Relaxed structures from a DFT study of Ag on C's site in C (Fd-3m)

They can include metastable forms and reference structures, such as a clean host or a free molecule. Learned potentials proposed many of the starting structures, and made any amorphous part.

A periodic cell (AgC255, charge +1, net moment 2 μB), relaxed in HSE06:
256
Lattice="-7.0907 7.0907 7.0907 7.0907 -7.0907 7.0907 7.0907 7.0907 -7.0907" pbc="T T T"
C 6.201 6.201 -6.198
C 7.085 5.321 -5.317
C 5.317 7.09 -5.314
C 6.202 4.431 -4.43
C 4.432 6.204 -4.429
C 3.55 3.546 -3.543
C 7.088 3.546 -3.546
C 5.318 5.318 -3.544
C 3.551 7.097 -3.544
C 2.669 2.663 -2.654
C 6.203 2.658 -2.659
C 4.435 4.433 -2.658
C 7.974 4.432 -2.662
C 2.672 6.218 -2.658
C 6.204 6.204 -2.66
C 4.433 7.98 -2.661
C 3.55 1.775 -1.771
C 7.088 1.772 -1.772
C 5.319 3.543 -1.774
C 8.862 3.543 -1.774
C 1.796 3.557 -1.761
C 3.552 5.323 -1.772
C 7.09 5.316 -1.776
C 1.776 7.097 -1.774
C 5.319 7.091 -1.775
C 3.544 8.865 -1.777
C 10.599 1.75 -1.735
C 2.665 0.891 -0.883
C 6.202 0.887 -0.886
C 4.435 2.66 -0.885
C 7.974 2.656 -0.885
C 2.672 4.439 -0.879
C 6.206 4.425 -0.892
C 0.892 6.216 -0.88
C 4.434 6.205 -0.889
C 2.656 7.981 -0.893
C 9.713 0.873 -0.849
C 0.934 2.666 -0.84
C 0 -0.001 0.005
C 3.546 0.006 -0.004
C 7.085 0.001 0.003
C 10.628 -0.013 0.02
C 1.796 1.775 0.024
C 5.318 1.773 0.001
C 8.846 1.77 0.017
C 3.552 3.546 0.005
C 7.09 3.542 -0.002
C 0.012 3.553 0.02
C 1.777 5.322 0.005
C 5.318 5.307 -0.011
C -0.002 7.095 0.003
C 3.544 7.091 -0.005
C 1.749 8.866 -0.024
C 2.612 9.757 0.838
C 2.653 -0.875 0.88
C 6.201 -0.881 0.884
C 9.743 -0.893 0.898
C 0.889 0.889 0.893
C 4.432 0.889 0.887
C 7.967 0.886 0.896
C 11.52 0.883 0.894
C -0.883 2.661 0.894
C 2.672 2.66 0.9
C 6.204 2.658 0.887
C 9.748 2.656 0.89
C 0.893 4.437 0.898
C 4.435 4.428 0.887
C 7.981 4.424 0.882
C -0.886 6.214 0.896
C 2.66 6.207 0.889
C 6.211 6.177 0.859
C 0.88 7.98 0.884
C 4.428 7.983 0.87
C 0.874 11.528 0.88
C 5.32 7.066 1.748
C 3.495 8.88 1.716
C 3.537 -1.753 1.76
C 7.091 -1.768 1.772
C 10.637 -1.777 1.779
C 1.769 0.005 1.774
C 5.317 0.004 1.772
C 8.86 0.001 1.778
C 0 1.773 1.777
C 3.551 1.773 1.779
C 7.086 1.772 1.777
C 10.635 1.772 1.776
C -1.773 3.546 1.776
C 1.776 3.544 1.779
C 5.319 3.543 1.773
C 8.865 3.542 1.773
C -0.002 5.321 1.778
C 3.544 5.313 1.774
C 7.095 5.306 1.768
C -1.773 7.095 1.777
C 1.767 7.09 1.772
C -0.004 8.864 1.772
C -1.774 10.63 1.779
C 1.753 10.644 1.76
C 2.622 -2.623 2.646
C 9.756 -2.656 2.664
C 6.203 -2.645 2.66
C 0.877 -0.877 2.659
C 4.429 -0.879 2.656
C 7.979 -0.881 2.662
C -0.888 0.888 2.661
C 2.659 0.888 2.661
C 6.202 0.888 2.661
C 9.75 0.887 2.661
C -2.659 2.658 2.66
C 0.886 2.658 2.662
C 4.433 2.657 2.662
C 7.976 2.658 2.659
C -0.888 4.431 2.661
C 2.656 4.425 2.664
C 6.205 4.425 2.658
C -2.658 6.205 2.659
C 0.88 6.201 2.662
C 4.428 6.188 2.665
C -0.889 7.979 2.661
C 2.645 7.978 2.66
C -2.658 9.747 2.662
C 0.878 9.752 2.656
C 3.508 -3.509 3.523
C 1.756 -1.757 3.543
C 5.32 -1.764 3.543
C 8.887 -1.75 3.548
C -0.004 0.004 3.545
C 3.545 0.002 3.545
C 7.091 0.004 3.546
C -1.774 1.773 3.545
C 1.772 1.772 3.546
C 5.317 1.772 3.546
C 8.863 1.773 3.545
C -3.544 3.543 3.544
C -0.007 3.539 3.547
C 3.544 3.54 3.548
C 7.09 3.543 3.544
C -1.774 5.318 3.545
C 1.749 5.294 3.548
C 5.316 5.307 3.548
C -3.543 7.091 3.544
C -0.004 7.09 3.546
C -1.773 8.864 3.546
C 1.763 8.861 3.543
C 7.147 -3.495 3.562
C 3.495 7.034 3.562
C 4.438 -2.649 4.425
C 8.025 -2.613 4.439
C 2.658 -0.884 4.429
C 6.208 -0.879 4.434
C 0.886 0.886 4.431
C 4.432 0.887 4.431
C 7.976 0.889 4.431
C -0.89 2.657 4.43
C 2.657 2.655 4.433
C 6.201 2.657 4.43
C 9.748 2.66 4.428
C -2.66 4.433 4.428
C 0.872 4.418 4.433
C 4.427 4.422 4.436
C 7.976 4.428 4.429
C -4.429 6.205 4.429
C -0.89 6.205 4.431
C 2.612 6.156 4.439
C 6.198 6.188 4.435
C -2.658 7.98 4.43
C 0.878 7.973 4.434
C 2.648 9.742 4.425
C 6.449 -4.227 4.638
C 4.226 7.731 4.638
C 3.547 -1.772 5.316
C 7.103 -1.753 5.326
C 1.774 0 5.315
C 5.318 0.002 5.319
C -0.001 1.771 5.316
C 3.547 1.771 5.316
C 7.084 1.773 5.312
C -1.775 3.546 5.313
C 1.767 3.538 5.319
C 5.315 3.54 5.32
C 8.858 3.546 5.311
C -3.546 5.323 5.311
C -0.007 5.314 5.317
C 3.534 5.295 5.33
C 7.089 5.313 5.319
C -5.314 7.091 5.319
C -1.774 7.097 5.312
C 1.752 7.078 5.326
C 7.147 -5.302 5.369
C 5.34 -3.509 5.355
C 5.301 7.034 5.369
C 6.203 -6.204 6.219
C 4.438 -4.439 6.215
C 2.662 -2.663 6.201
C 6.217 -2.623 6.241
C 0.891 -0.891 6.197
C 4.434 -0.884 6.205
C -0.886 0.885 6.198
C 2.665 0.885 6.198
C 6.203 0.888 6.204
C -2.664 2.663 6.195
C 0.885 2.656 6.201
C 4.43 2.655 6.206
C 7.963 2.66 6.191
C -4.439 4.439 6.191
C -0.891 4.435 6.198
C 2.651 4.418 6.212
C 6.2 4.425 6.208
C -2.66 6.218 6.191
C 0.874 6.198 6.21
C 4.424 6.156 6.251
C 5.32 -5.321 7.1
C 3.547 -3.547 7.092
C 1.776 -1.776 7.088
C 5.32 -1.756 7.108
C 0.005 -0.005 7.079
C 3.548 0 7.089
C -1.775 1.774 7.08
C 1.783 1.772 7.08
C 5.317 1.772 7.091
C -0.001 3.546 7.086
C 3.544 3.538 7.096
C 7.084 3.544 7.087
C -3.557 3.557 7.068
C -5.323 5.322 7.086
C -1.776 5.341 7.067
C 1.768 5.313 7.095
C 5.315 5.294 7.114
C 0.913 0.879 7.95
C -2.667 4.478 7.929
C 4.434 -2.658 7.98
C 2.666 -0.891 7.973
C 4.433 0.886 7.978
C -0.893 2.662 7.961
C 2.662 2.656 7.978
C 6.201 2.658 7.978
C 0.883 4.43 7.98
C 4.431 4.418 7.991
C 0.024 1.77 8.839
C -1.79 3.595 8.807
C 3.548 -1.775 8.864
C 1.784 -0.005 8.858
C 3.548 1.771 8.864
C 1.777 3.546 8.864
C -2.864 2.863 9.505
C -0.731 0.73 9.593
C 2.665 -2.665 9.748
C 0.913 -0.914 9.742
C 2.665 0.885 9.749
C 0.902 2.662 9.756
C 1.783 -1.784 10.636
C 0.024 -0.024 10.634
C 1.783 1.774 10.638
Ag -1.824 1.823 10.688
C 0.902 0.892 11.526
C 0.883 -0.884 13.293

A periodic cell (AgC255, charge +1), relaxed in HSE06:
256
Lattice="-7.0907 7.0907 7.0907 7.0907 -7.0907 7.0907 7.0907 7.0907 -7.0907" pbc="T T T"
C 6.201 6.203 -6.198
C 7.085 5.321 -5.317
C 5.316 7.09 -5.313
C 6.201 4.432 -4.431
C 9.71 4.463 -4.442
C 4.431 6.204 -4.429
C 10.593 3.572 -3.562
C 3.55 3.546 -3.544
C 7.085 3.546 -3.546
C 5.318 5.318 -3.545
C 8.846 5.332 -3.548
C 3.548 7.094 -3.544
C 2.669 2.661 -2.655
C 4.434 4.432 -2.659
C 7.971 4.433 -2.662
C 2.668 6.213 -2.658
C 6.204 6.204 -2.662
C 4.432 7.979 -2.661
C 3.55 1.774 -1.77
C 7.085 1.772 -1.77
C 5.319 3.542 -1.776
C 8.855 3.545 -1.771
C 1.794 3.552 -1.76
C 3.55 5.321 -1.773
C 7.09 5.315 -1.778
C 1.774 7.094 -1.775
C 5.319 7.09 -1.777
C 3.543 8.864 -1.778
C 10.578 1.761 -1.715
C 2.666 0.889 -0.882
C 6.201 0.886 -0.884
C 4.435 2.659 -0.884
C 7.969 2.656 -0.882
C 11.521 2.655 -0.865
C 2.671 4.438 -0.879
C 6.205 4.423 -0.895
C 9.751 4.427 -0.888
C 0.891 6.213 -0.881
C 4.434 6.203 -0.892
C 2.654 7.98 -0.894
C 4.428 9.752 -0.897
C 2.651 11.528 -0.899
C 9.7 0.881 -0.837
C 0.935 2.664 -0.837
C 0.001 0 0.008
C 3.547 0.003 -0.002
C 7.083 -0.001 0.006
C 10.623 -0.007 0.022
C 1.797 1.774 0.025
C 5.318 1.773 0.002
C 8.838 1.771 0.025
C 3.552 3.547 0.006
C 7.088 3.542 -0.002
C 10.634 3.545 0.008
C 0.012 3.552 0.022
C 1.777 5.322 0.005
C 5.32 5.304 -0.017
C -0.003 7.094 0.002
C 3.544 7.091 -0.007
C 1.747 8.865 -0.025
C 3.532 10.643 -0.022
C 6.214 6.173 0.848
C 2.609 9.755 0.837
C 2.653 -0.878 0.881
C 6.199 -0.886 0.887
C 9.742 -0.892 0.899
C 0.89 0.889 0.894
C 4.433 0.887 0.888
C 7.962 0.885 0.901
C 11.518 0.884 0.897
C -0.883 2.661 0.897
C 2.673 2.66 0.901
C 6.203 2.658 0.888
C 9.745 2.656 0.894
C 0.893 4.438 0.899
C 4.436 4.432 0.887
C 7.982 4.423 0.881
C -0.886 6.213 0.895
C 2.661 6.209 0.888
C 0.878 7.98 0.882
C 4.43 7.981 0.866
C 0.873 11.528 0.879
C 5.334 7.064 1.73
C 3.487 8.875 1.715
C 3.536 -1.76 1.764
C 7.088 -1.776 1.775
C 10.636 -1.776 1.778
C 1.771 0.003 1.775
C 5.316 0 1.774
C 8.857 -0.001 1.78
C 0.002 1.774 1.778
C 3.552 1.774 1.78
C 7.083 1.772 1.78
C 10.633 1.772 1.778
C -1.772 3.546 1.778
C 1.778 3.547 1.78
C 5.319 3.545 1.774
C 8.865 3.542 1.775
C -0.001 5.321 1.778
C 3.547 5.321 1.775
C 7.099 5.305 1.764
C -1.772 7.094 1.776
C 1.765 7.091 1.772
C -0.006 8.864 1.771
C -1.774 10.633 1.776
C 1.75 10.643 1.76
C 4.213 9.927 2.441
C 6.198 -2.658 2.665
C 9.755 -2.658 2.662
C 0.877 -0.878 2.658
C 4.429 -0.884 2.657
C 7.976 -0.886 2.664
C -0.888 0.888 2.661
C 2.661 0.887 2.66
C 6.201 0.886 2.662
C 9.747 0.886 2.663
C -2.659 2.657 2.661
C 0.888 2.659 2.663
C 4.434 2.659 2.662
C 7.975 2.658 2.66
C -0.887 4.432 2.662
C 2.659 4.432 2.664
C 6.206 4.429 2.657
C -2.657 6.204 2.659
C 0.88 6.203 2.662
C 4.437 6.204 2.665
C -0.889 7.979 2.66
C 2.638 7.981 2.658
C -2.657 9.748 2.66
C 0.875 9.752 2.655
C 5.318 -1.771 3.545
C 8.88 -1.759 3.548
C -0.004 0.004 3.545
C 3.546 0 3.544
C 7.089 0 3.547
C -1.773 1.773 3.545
C 1.774 1.773 3.545
C 5.318 1.773 3.545
C 8.861 1.773 3.545
C -3.543 3.542 3.545
C -0.004 3.542 3.546
C 3.546 3.545 3.547
C 7.089 3.545 3.544
C -1.773 5.318 3.545
C 1.755 5.304 3.548
C 5.318 5.317 3.545
C -3.541 7.09 3.544
C -0.005 7.09 3.547
C -1.773 8.863 3.545
C 1.758 8.863 3.545
C 7.133 -3.519 3.562
C 3.502 7.064 3.562
C 4.437 -2.658 4.426
C 8.016 -2.627 4.442
C 2.659 -0.886 4.427
C 6.206 -0.884 4.434
C 0.888 0.886 4.428
C 4.434 0.886 4.429
C 7.975 0.887 4.43
C -0.888 2.657 4.429
C 2.661 2.658 4.43
C 6.201 2.659 4.429
C 9.747 2.659 4.428
C -2.659 4.432 4.429
C 0.877 4.423 4.432
C 4.429 4.429 4.434
C 7.976 4.432 4.427
C -4.426 6.203 4.429
C -0.89 6.204 4.432
C 2.62 6.173 4.442
C 6.198 6.204 4.426
C -2.657 7.979 4.431
C 0.875 7.975 4.436
C -0.889 9.748 4.431
C 2.638 9.746 4.433
C 6.422 -4.255 4.65
C 4.213 7.8 4.65
C 3.547 -1.776 5.316
C 7.099 -1.76 5.327
C 1.778 -0.001 5.311
C 5.319 0 5.317
C 0.002 1.772 5.313
C 3.552 1.772 5.311
C 7.083 1.774 5.311
C -1.774 3.546 5.313
C 1.771 3.542 5.316
C 5.316 3.545 5.317
C 8.857 3.547 5.311
C -3.545 5.321 5.313
C -0.006 5.315 5.318
C 3.536 5.305 5.327
C 7.088 5.321 5.316
C -5.311 7.091 5.319
C -1.774 7.094 5.315
C 1.75 7.084 5.331
C 7.148 -5.307 5.376
C 5.334 -3.519 5.361
C 5.301 7.064 5.361
C 6.205 -6.2 6.225
C 6.214 -2.627 6.243
C 0.893 -0.892 6.192
C 4.436 -0.886 6.204
C -0.883 0.884 6.194
C 2.673 0.885 6.19
C 6.203 0.887 6.203
C 0.89 2.656 6.197
C 4.433 2.658 6.203
C 7.962 2.66 6.19
C -0.89 4.433 6.199
C 2.653 4.423 6.21
C 6.199 4.432 6.204
C -2.66 6.213 6.196
C 0.873 6.198 6.212
C 4.421 6.173 6.243
C 5.318 -5.318 7.105
C 1.777 -1.776 7.086
C 5.32 -1.759 7.108
C 0.012 -0.007 7.069
C 3.552 -0.001 7.085
C -1.773 1.773 7.076
C 1.797 1.771 7.066
C 5.318 1.773 7.089
C 0.001 3.545 7.083
C 3.547 3.542 7.092
C 7.083 3.547 7.085
C -5.323 5.322 7.086
C -1.776 5.332 7.074
C 1.768 5.314 7.095
C 5.315 5.304 7.108
C 0.935 0.881 7.928
C -2.67 4.463 7.938
C 4.434 -2.658 7.983
C 2.671 -0.892 7.97
C 4.435 0.886 7.975
C -0.885 2.655 7.956
C 2.666 2.656 7.973
C 6.201 2.659 7.975
C 0.884 4.427 7.979
C 4.431 4.423 7.986
C 0.057 1.761 8.806
C -1.79 3.572 8.821
C 3.55 -1.776 8.864
C 1.794 -0.007 8.851
C 3.55 1.772 8.861
C 1.78 3.545 8.862
C -0.668 0.71 9.532
C 2.668 -2.667 9.749
C 0.925 -0.918 9.739
C 2.669 0.884 9.746
C 0.907 2.655 9.749
C 1.789 -1.787 10.634
C 0.042 -0.027 10.62
Ag -1.773 1.773 10.636
C 1.787 1.773 10.636
C 0.907 0.89 11.524
C 0.884 -0.882 13.293

A periodic cell (AgC255, net moment 3 μB), relaxed in HSE06:
256
Lattice="-7.0907 7.0907 7.0907 7.0907 -7.0907 7.0907 7.0907 7.0907 -7.0907" pbc="T T T"
C 6.201 6.202 -6.199
C 7.085 5.322 -5.317
C 5.316 7.091 -5.315
C 6.202 4.432 -4.431
C 4.432 6.205 -4.429
C 3.548 3.546 -3.544
C 7.087 3.546 -3.546
C 5.317 5.318 -3.545
C 3.55 7.096 -3.544
C 2.665 2.662 -2.656
C 4.433 4.432 -2.659
C 7.972 4.434 -2.662
C 2.67 6.216 -2.659
C 6.203 6.205 -2.661
C 4.433 7.979 -2.66
C 3.548 1.774 -1.772
C 7.087 1.772 -1.772
C 5.319 3.54 -1.778
C 8.86 3.544 -1.773
C 1.79 3.554 -1.763
C 3.55 5.322 -1.773
C 7.09 5.314 -1.778
C 1.776 7.096 -1.773
C 5.319 7.09 -1.775
C 3.545 8.865 -1.775
C 10.591 1.753 -1.728
C 2.663 0.89 -0.884
C 6.202 0.887 -0.886
C 4.433 2.658 -0.886
C 7.972 2.656 -0.884
C 2.669 4.437 -0.881
C 6.204 4.42 -0.898
C 0.891 6.215 -0.881
C 4.434 6.202 -0.891
C 2.657 7.98 -0.891
C 9.708 0.882 -0.845
C 0.927 2.663 -0.845
C -0.002 0.001 0.003
C 3.545 0.005 -0.003
C 7.085 0.001 0.004
C 10.626 -0.009 0.019
C 1.793 1.776 0.021
C 5.317 1.773 0
C 8.842 1.77 0.021
C 3.55 3.545 0.004
C 7.09 3.54 -0.003
C 0.009 3.554 0.019
C 1.776 5.322 0.005
C 5.321 5.297 -0.02
C -0.001 7.096 0.004
C 3.546 7.092 -0.003
C 1.751 8.866 -0.02
C 6.208 6.164 0.846
C 2.618 9.754 0.846
C 2.653 -0.876 0.881
C 6.201 -0.882 0.885
C 9.744 -0.892 0.897
C 0.888 0.89 0.891
C 4.432 0.888 0.887
C 7.965 0.886 0.898
C 11.519 0.884 0.893
C -0.884 2.662 0.893
C 2.67 2.659 0.898
C 6.203 2.657 0.887
C 9.747 2.656 0.891
C 0.891 4.437 0.897
C 4.434 4.427 0.885
C 7.982 4.421 0.881
C -0.887 6.216 0.898
C 2.661 6.207 0.889
C 0.881 7.98 0.885
C 4.433 7.979 0.875
C 0.875 11.528 0.881
C 5.337 7.046 1.729
C 3.5 8.883 1.729
C 3.536 -1.754 1.764
C 7.089 -1.769 1.774
C 10.636 -1.776 1.778
C 1.768 0.005 1.773
C 5.316 0.003 1.773
C 8.859 0.001 1.778
C 0 1.774 1.776
C 3.55 1.774 1.778
C 7.085 1.772 1.778
C 10.635 1.772 1.776
C -1.772 3.546 1.776
C 1.776 3.545 1.778
C 5.319 3.542 1.773
C 8.867 3.54 1.773
C -0.001 5.322 1.778
C 3.546 5.315 1.774
C 7.099 5.3 1.764
C -1.772 7.096 1.778
C 1.769 7.092 1.774
C -0.004 8.865 1.773
C -1.774 10.631 1.778
C 1.754 10.645 1.764
C 9.754 -2.657 2.662
C 2.618 -2.618 2.655
C 6.202 -2.648 2.662
C 0.874 -0.875 2.659
C 4.429 -0.879 2.657
C 7.978 -0.882 2.662
C -0.889 0.889 2.661
C 2.659 0.888 2.66
C 6.202 0.888 2.661
C 9.749 0.887 2.661
C -2.657 2.657 2.661
C 0.886 2.658 2.661
C 4.433 2.658 2.661
C 7.976 2.657 2.66
C -0.888 4.432 2.661
C 2.657 4.427 2.662
C 6.206 4.425 2.657
C -2.657 6.205 2.66
C 0.881 6.202 2.662
C 4.433 6.193 2.661
C -0.888 7.979 2.661
C 2.647 7.979 2.662
C -2.658 9.748 2.661
C 0.879 9.752 2.657
C 3.5 -3.501 3.526
C 1.751 -1.752 3.543
C 5.317 -1.765 3.546
C 8.884 -1.752 3.549
C -0.006 0.005 3.545
C 3.545 0.003 3.545
C 7.09 0.003 3.547
C -1.773 1.773 3.546
C 1.772 1.773 3.546
C 5.317 1.773 3.546
C 8.863 1.773 3.546
C -3.541 3.54 3.545
C -0.006 3.54 3.547
C 3.545 3.542 3.547
C 7.09 3.542 3.545
C -1.773 5.318 3.546
C 1.751 5.297 3.549
C 5.317 5.31 3.546
C -3.543 7.091 3.545
C -0.004 7.091 3.547
C -1.773 8.863 3.546
C 1.764 8.863 3.546
C 7.134 -3.501 3.565
C 3.501 7.046 3.565
C 4.433 -2.648 4.43
C 8.017 -2.618 4.436
C 2.657 -0.882 4.429
C 6.206 -0.879 4.435
C 0.886 0.887 4.43
C 4.433 0.888 4.43
C 7.976 0.888 4.431
C -0.889 2.657 4.431
C 2.659 2.657 4.431
C 6.202 2.658 4.43
C 9.749 2.658 4.43
C -2.659 4.432 4.43
C 0.874 4.42 4.432
C 4.429 4.425 4.435
C 7.978 4.427 4.429
C -4.428 6.202 4.429
C -0.889 6.205 4.431
C 2.618 6.164 4.436
C 6.202 6.193 4.43
C -2.658 7.979 4.43
C 0.879 7.975 4.435
C -0.888 9.748 4.43
C 2.647 9.748 4.43
C 6.41 -4.226 4.638
C 4.225 7.771 4.638
C 3.546 -1.769 5.317
C 7.099 -1.754 5.327
C 1.776 0.001 5.313
C 5.319 0.003 5.319
C 0 1.772 5.315
C 3.55 1.772 5.313
C 7.085 1.774 5.313
C -1.774 3.546 5.315
C 1.768 3.54 5.318
C 5.316 3.542 5.319
C 8.859 3.545 5.313
C -3.545 5.322 5.313
C -0.006 5.314 5.318
C 3.536 5.3 5.327
C 7.089 5.315 5.317
C -5.315 7.092 5.317
C -1.774 7.096 5.313
C 1.754 7.082 5.327
C 7.135 -5.299 5.363
C 5.337 -3.501 5.363
C 5.298 7.046 5.363
C 6.202 -6.202 6.216
C 4.433 -4.434 6.216
C 2.661 -2.662 6.202
C 6.208 -2.618 6.245
C 0.891 -0.892 6.194
C 4.434 -0.882 6.207
C -0.884 0.884 6.198
C 2.67 0.886 6.193
C 6.203 0.888 6.204
C -2.662 2.662 6.198
C 0.888 2.656 6.2
C 4.432 2.657 6.204
C 7.965 2.659 6.193
C -4.438 4.437 6.194
C -0.89 4.434 6.2
C 2.653 4.421 6.21
C 6.201 4.427 6.207
C -2.66 6.216 6.193
C 0.875 6.199 6.21
C 4.427 6.164 6.245
C 5.317 -5.318 7.099
C 3.546 -3.546 7.094
C 1.776 -1.777 7.087
C 5.321 -1.752 7.112
C 0.009 -0.009 7.073
C 3.55 0.001 7.087
C -1.773 1.773 7.083
C 1.793 1.77 7.07
C 5.317 1.773 7.091
C -0.002 3.544 7.088
C 3.545 3.54 7.095
C 7.085 3.545 7.087
C -3.555 3.554 7.073
C -5.323 5.322 7.087
C -1.776 5.339 7.07
C 1.768 5.314 7.095
C 5.314 5.297 7.112
C 0.927 0.882 7.937
C -2.664 4.473 7.937
C 4.434 -2.657 7.982
C 2.669 -0.892 7.972
C 4.433 0.887 7.978
C -0.889 2.657 7.966
C 2.663 2.656 7.975
C 6.202 2.658 7.978
C 0.883 4.429 7.98
C 4.431 4.42 7.989
C 0.044 1.753 8.819
C -1.793 3.59 8.819
C 3.55 -1.776 8.864
C 1.79 -0.009 8.855
C 3.548 1.772 8.863
C 1.775 3.544 8.865
C -0.681 0.68 9.544
C -2.866 2.865 9.544
C 2.67 -2.671 9.75
C 0.927 -0.927 9.746
C 2.665 0.884 9.747
C 0.897 2.657 9.752
C 1.793 -1.793 10.633
C 0.044 -0.044 10.617
Ag -1.773 1.773 10.636
C 1.78 1.773 10.636
C 0.897 0.889 11.52
C 0.883 -0.884 13.293
